Relaxed crystal structures

VIBr2 (P-1), relaxed in r2SCAN+U+rVV10:
{"group": "P-1", "cell": {"a": 6.774, "b": 6.655, "c": 7.507, "alpha": 88.13, "beta": 117.15, "gamma": 122.61}, "sites": [["V", "2i", 0.1758, 0.338, 0.0008], ["I", "2i", 0.0101, 0.4273, 0.2487], ["Br", "2i", 0.293, 0.0782, 0.2297], ["Br", "2i", 0.3457, 0.2814, 0.7711]]}
